Relaxed surfaces of AgFe2F7 (P-1)

Miller indices refer to the conventional cell with roughly a = 7.3 Å, b = 7.5 Å, c = 7.9 Å, alpha = 56.9°, beta = 90.3°, gamma = 60.8°. A slab's termination, or an adsorbate's site, needn't be the most stable one. Unless it was free, the lattice is the bulk crystal's, which may come from another functional.

A (10-1) slab (8 Ag, 56 F and 16 Fe atoms), relaxed in r2SCAN with the first 24 atoms held:
80
Lattice="7.4688 0 0 0.5837 14.5652 0 0 0 25.2049" pbc="T T F"
F 6.037 7.145 10.805
F 6.329 14.427 10.805
F 3.531 2.28 11.048
F 3.822 9.562 11.048
F 0.744 2.434 11.254
F 1.036 9.717 11.254
F 6.473 4.504 11.536
F 6.765 11.787 11.536
F 1.752 4.911 11.712
F 2.043 12.194 11.712
Fe 0.439 3.772 12.602
Ag 4.173 3.772 12.602
Fe 0.731 11.054 12.602
Ag 4.465 11.054 12.602
F 6.595 2.633 13.493
F 6.887 9.915 13.493
F 1.873 3.039 13.669
F 2.165 10.322 13.669
F 7.603 5.11 13.951
F 7.895 12.392 13.951
F 4.816 5.264 14.157
F 5.108 12.546 14.157
F 2.309 0.399 14.4
F 2.601 7.681 14.4
Ag 0.415 6.942 7.405
F 3.035 13.067 7.943
F 2.489 6.253 8.162
F 5.792 6.493 8.218
F 5.855 13.761 8.246
Fe 4.156 14.508 8.249
F 3.443 1.753 8.281
F 3.735 8.711 8.664
F 0.698 1.474 8.821
F 0.806 8.719 8.868
F 5.859 3.837 9.033
F 6.327 11.144 9.009
F 2.184 3.817 9.206
F 2.298 10.92 9.215
F 0.761 13.139 9.517
F 0.389 5.625 9.58
Ag 5.961 9.022 9.666
Fe 5.94 5.546 9.833
Ag 5.936 1.871 9.928
Fe 2.066 2.091 9.865
Fe 2.28 5.637 9.886
Fe 2.398 9.054 9.872
Fe 2.532 12.612 9.873
Fe 6.376 12.762 9.91
F 2.513 0.023 9.986
F 4.419 12.472 10.279
F 4.092 5.288 10.422
F 2.302 7.338 10.707
F 6.337 7.488 14.498
F 4.547 9.538 14.783
F 4.219 2.354 14.926
F 5.542 0.238 15.219
Fe 2.263 2.064 15.295
Fe 6.107 2.214 15.332
Fe 6.241 5.772 15.333
Fe 6.359 9.189 15.319
Fe 6.572 12.735 15.34
Ag 2.702 12.955 15.277
Fe 2.699 9.28 15.372
Ag 2.678 5.804 15.538
F 0.781 9.201 15.625
F 0.409 1.687 15.688
F 6.341 3.906 15.99
F 6.454 11.009 15.999
F 2.311 3.682 16.196
F 2.78 10.989 16.172
F 0.364 6.107 16.337
F 7.941 13.352 16.384
F 4.903 6.115 16.541
F 5.195 13.073 16.924
Fe 4.482 0.319 16.956
F 2.784 1.065 16.959
F 2.846 8.333 16.987
F 6.15 8.573 17.042
F 5.603 1.759 17.262
Ag 0.755 7.884 17.8

A (100) slab (4 Ag, 28 F and 8 Fe atoms), relaxed in r2SCAN with the first 17 atoms held:
40
Lattice="7.367 0 0 3.3409 6.6799 0 0 0 25.9173" pbc="T T F"
F 5.385 0.599 10.969
F 7.25 4.901 10.977
Ag 3.769 2.126 11.302
Ag 7.452 2.126 11.302
Fe 5.439 5.466 11.302
Fe 9.123 5.466 11.302
F 2.153 3.653 11.636
F 3.629 6.03 11.627
F 5.205 3.979 12.513
F 6.096 6.605 12.746
F 8.665 5.757 13.171
F 7.113 2.38 13.479
F 4.562 1.621 13.805
Fe 5.653 3.189 14.288
Fe 7.324 6.529 14.288
F 6.745 4.757 14.77
F 4.194 3.997 15.096
F 2.263 1.294 6.697
F 3.182 4.09 6.705
F 4.313 6.099 8.117
Fe 1.784 1.148 8.374
Fe 3.501 4.395 8.394
F 3.065 2.562 8.945
F 7.704 2.033 9.07
F 9.468 5.158 9.4
F 4.821 4.264 9.887
F 2.372 0.288 10.094
F 2.545 0.621 15.357
F 8.525 6.528 15.769
F 6.085 2.401 16.036
Ag 2.829 4.639 16.718
F 0.271 0.403 16.923
Fe 2.112 0.92 17.161
Fe 5.789 0.99 17.384
F 3.924 1.495 17.535
F 1.609 2.681 17.484
Ag 7.178 4.219 17.823
F 5.759 6.007 18.021
F 8.939 5.984 18.228
F 6.363 2.154 18.672

A (110) slab (8 Ag, 56 F and 16 Fe atoms), relaxed in r2SCAN with the first 34 atoms held:
80
Lattice="7.5219 0 0 1.0248 13.0489 0 0 0 26.3753" pbc="T T F"
F 7.609 6.474 11.281
F 4.36 12.999 11.281
F 0.669 0.176 11.381
F 4.942 6.7 11.381
Fe 0.326 2.018 11.741
Ag 4.087 2.018 11.741
Fe 6.224 5.281 11.741
Ag 0.839 8.543 11.741
Fe 4.599 8.543 11.741
Fe 2.975 11.805 11.741
F 7.505 3.861 12.101
F 4.257 10.385 12.101
F 4.839 4.087 12.201
F 1.59 10.611 12.201
F 6.425 1.493 12.927
F 3.176 8.018 12.927
F 1.666 1.976 13.188
F 5.939 8.5 13.188
F 6.246 5.843 13.643
F 2.998 12.368 13.643
F 4.008 1.058 14.198
F 2.742 5.642 14.2
F 0.76 7.583 14.198
F 7.015 12.167 14.2
Fe 2.16 0.892 14.735
Fe 5.921 0.892 14.735
Ag 4.297 4.154 14.735
Fe 2.672 7.416 14.735
Fe 6.433 7.416 14.735
Ag 1.048 10.678 14.735
F 0.312 0.725 15.272
F 5.852 2.666 15.27
F 4.585 7.249 15.272
F 2.603 9.19 15.27
F 2.227 9.729 7.135
F 5.827 4.353 7.345
F 6.852 8.018 7.749
F 2.588 1.482 7.937
F 5.541 1.508 7.883
Ag 7.556 5.839 8
F 2.127 4.81 8.189
F 0.337 2.969 8.386
F 4.639 9.593 8.351
F 6.648 11.304 8.472
Fe 2.217 3.066 8.742
Fe 5.933 3.105 8.683
Fe 6.557 9.514 8.732
Fe 2.769 9.715 8.809
Ag 4.147 0.008 8.901
F 4.059 3.194 9.373
F 0.908 9.447 9.396
F 2.966 11.318 9.788
F 6.241 4.684 9.894
F 3.239 8.552 10.3
F 6.445 2.053 10.41
F 6.04 9.073 10.527
F 1.785 2.56 10.563
F 6.588 9.165 15.713
F 2.376 2.491 15.799
F 3.69 12.78 16.218
F 6.966 6.528 16.307
F 2.109 6.859 16.501
F 5.36 0.296 16.576
F 8.133 10.886 17.219
F 3.753 4.286 17.545
F 1.072 4.492 17.454
Fe 2.348 3.119 17.609
Fe 6.744 9.641 17.553
Fe 4.868 12.902 17.734
Ag 1.358 12.908 17.846
Fe 0.789 6.408 17.914
F 3.703 1.699 18.114
F 8.002 8.373 18.127
F 5.313 8.685 18.135
F 5.807 11.299 18.132
Ag 4.495 6.473 18.212
F 1.104 1.944 18.294
F 6.782 6.063 18.871
F 3.514 12.458 18.851
F 2.219 6.346 19.066

A (011) slab (4 Ag, 28 F and 8 Fe atoms, net moment 0.4 μB), relaxed in r2SCAN with the first 13 atoms held:
40
Lattice="7.2884 0 0 3.6517 6.4067 0 0 0 27.4765" pbc="T T F"
F 6.763 1.892 12.153
F 6.071 5.009 12.166
F 9.099 5.781 12.178
F 4.143 1.567 13.002
Ag 2.117 0.808 13.493
Fe 5.762 0.808 13.493
Ag 7.588 4.011 13.493
F 0.092 0.049 13.984
F 6.076 2.242 14.808
F 1.816 3.014 14.82
F 8.412 6.13 14.833
F 6.546 4.586 16.051
F 2.761 0.94 16.217
Ag 7.099 0.051 7.595
F 7.907 1.998 8.485
F 9.455 4.805 8.476
F 5.252 5.502 8.539
F 6.127 0.632 9.888
F 6.09 3.377 10.009
F 7.443 5.761 10.04
Fe 7.431 2.036 10.269
Fe 5.614 5.226 10.328
Fe 9.249 5.18 10.281
F 3.778 4.723 10.693
F 1.449 0.688 10.811
F 8.634 3.433 10.933
F 4.094 3.378 16.354
Fe 2.252 2.793 16.629
Fe 5.893 2.801 16.604
Fe 7.753 6.035 16.609
F 7.691 2.3 17.015
F 5.302 1.035 17.192
F 9.028 4.683 17.158
F 2.654 2.545 18.447
F 6.994 5.975 18.444
F 5.771 3.406 18.505
Ag 2.574 4.443 19.65
Fe 6.243 4.786 19.67
F 4.629 5.22 20.388
F 7.724 4.418 20.654
